Relaxed structures: NaLiCa2Cl6

In NaLiCa2Cl6, every Cl atom was replaced by Br or I. Each began in the structure of NaLiCa2Cl6, and the atoms and the lattice relaxed within its symmetry.

NaLiCa2Cl6 (R3), relaxed in HSE06 (VASP):
{"group": "R3", "cell": {"a": 6.845, "c": 18.63}, "sites": [["Ca", "3a", 0, 0, 0.3021], ["Ca", "3a", 0, 0, 0.8052], ["Cl", "9b", 0.0038, 0.2997, 0.4029], ["Cl", "9b", 0.0249, 0.6815, 0.5657], ["Li", "3a", 0, 0, 0.4996], ["Na", "3a", 0, 0, 0.0036]]}

NaLiCa2Cl6 (R3), relaxed in PBEsol (VASP):
{"group": "R3", "cell": {"a": 6.768, "c": 18.343}, "sites": [["Ca", "3a", 0, 0, 0.3014], ["Ca", "3a", 0, 0, 0.8054], ["Cl", "9b", 0.0035, 0.2983, 0.4034], ["Cl", "9b", 0.0259, 0.6836, 0.5661], ["Li", "3a", 0, 0, 0.4976], ["Na", "3a", 0, 0, 0.0034]]}

NaLiCa2Cl6 (R3), relaxed in r2SCAN (VASP):
{"group": "R3", "cell": {"a": 6.799, "c": 18.514}, "sites": [["Ca", "3a", 0, 0, 0.1952], ["Ca", "3a", 0, 0, 0.6979], ["Cl", "9b", 0.0006, 0.2999, 0.5969], ["Cl", "9b", 0.008, 0.6486, 0.7672], ["Li", "3a", 0, 0, 0.5003], ["Na", "3a", 0, 0, 0.998]]}

NaLiCa2Br6 (R3), relaxed in PBEsol (VASP):
{"group": "R3", "cell": {"a": 7.149, "c": 19.481}, "sites": [["Br", "9b", 0.0037, 0.3023, 0.4034], ["Br", "9b", 0.0222, 0.6821, 0.5663], ["Ca", "3a", 0, 0, 0.3034], ["Ca", "3a", 0, 0, 0.8075], ["Li", "3a", 0, 0, 0.4951], ["Na", "3a", 0, 0, 0.001]]}

NaLiCa2Br6 (R3), relaxed in r2SCAN (VASP):
{"group": "R3", "cell": {"a": 7.194, "c": 19.716}, "sites": [["Br", "9b", 0.007, 0.6518, 0.767], ["Br", "9b", 0.0303, 0.3629, 0.2636], ["Ca", "3a", 0, 0, 0.1929], ["Ca", "3a", 0, 0, 0.6957], ["Li", "3a", 0, 0, 0.5032], ["Na", "3a", 0, 0, 0.0001]]}

NaLiCa2I6 (R3), relaxed in PBEsol (VASP):
{"group": "R3", "cell": {"a": 7.691, "c": 21.153}, "sites": [["Ca", "3a", 0, 0, 0.307], ["Ca", "3a", 0, 0, 0.8107], ["I", "9b", 0.003, 0.3085, 0.4036], ["I", "9b", 0.0157, 0.6799, 0.5664], ["Li", "3a", 0, 0, 0.4918], ["Na", "3a", 0, 0, 0.9967]]}

NaLiCa2I6 (R3), relaxed in r2SCAN (VASP):
{"group": "R3", "cell": {"a": 7.778, "c": 21.515}, "sites": [["Ca", "3a", 0, 0, 0.1899], ["Ca", "3a", 0, 0, 0.692], ["I", "9b", 0.0045, 0.6559, 0.7669], ["I", "9b", 0.0243, 0.3565, 0.2635], ["Li", "3a", 0, 0, 0.5061], ["Na", "3a", 0, 0, 0.0045]]}

NaLiCa2Br6 (R3), held on the lattice of NaLiCa2Cl6, relaxed in HSE06 (VASP):
{"group": "R3", "cell": {"a": 6.845, "c": 18.627}, "sites": [["Br", "9b", 0.0079, 0.6415, 0.2346], ["Br", "9b", 0.0365, 0.3512, 0.0725], ["Ca", "3a", 0, 0, 0.3025], ["Ca", "3a", 0, 0, 0.8055], ["Li", "3a", 0, 0, 0.4925], ["Na", "3a", 0, 0, 0.9944]]}

NaLiCa2Br6 (R3), held on the lattice of NaLiCa2Cl6, relaxed in PBEsol (VASP):
{"group": "R3", "cell": {"a": 6.768, "c": 18.343}, "sites": [["Br", "9b", 0.0168, 0.3702, 0.2605], ["Br", "9b", 0.0355, 0.6918, 0.0984], ["Ca", "3a", 0, 0, 0.1943], ["Ca", "3a", 0, 0, 0.6978], ["Li", "3a", 0, 0, 0.5087], ["Na", "3a", 0, 0, 0.0063]]}

NaLiCa2Br6 (R3), held on the lattice of NaLiCa2Cl6, relaxed in r2SCAN (VASP):
{"group": "R3", "cell": {"a": 6.796, "c": 18.524}, "sites": [["Br", "9b", 0.0141, 0.3686, 0.2608], ["Br", "9b", 0.0344, 0.6914, 0.0983], ["Ca", "3a", 0, 0, 0.1941], ["Ca", "3a", 0, 0, 0.697], ["Li", "3a", 0, 0, 0.5086], ["Na", "3a", 0, 0, 0.0066]]}
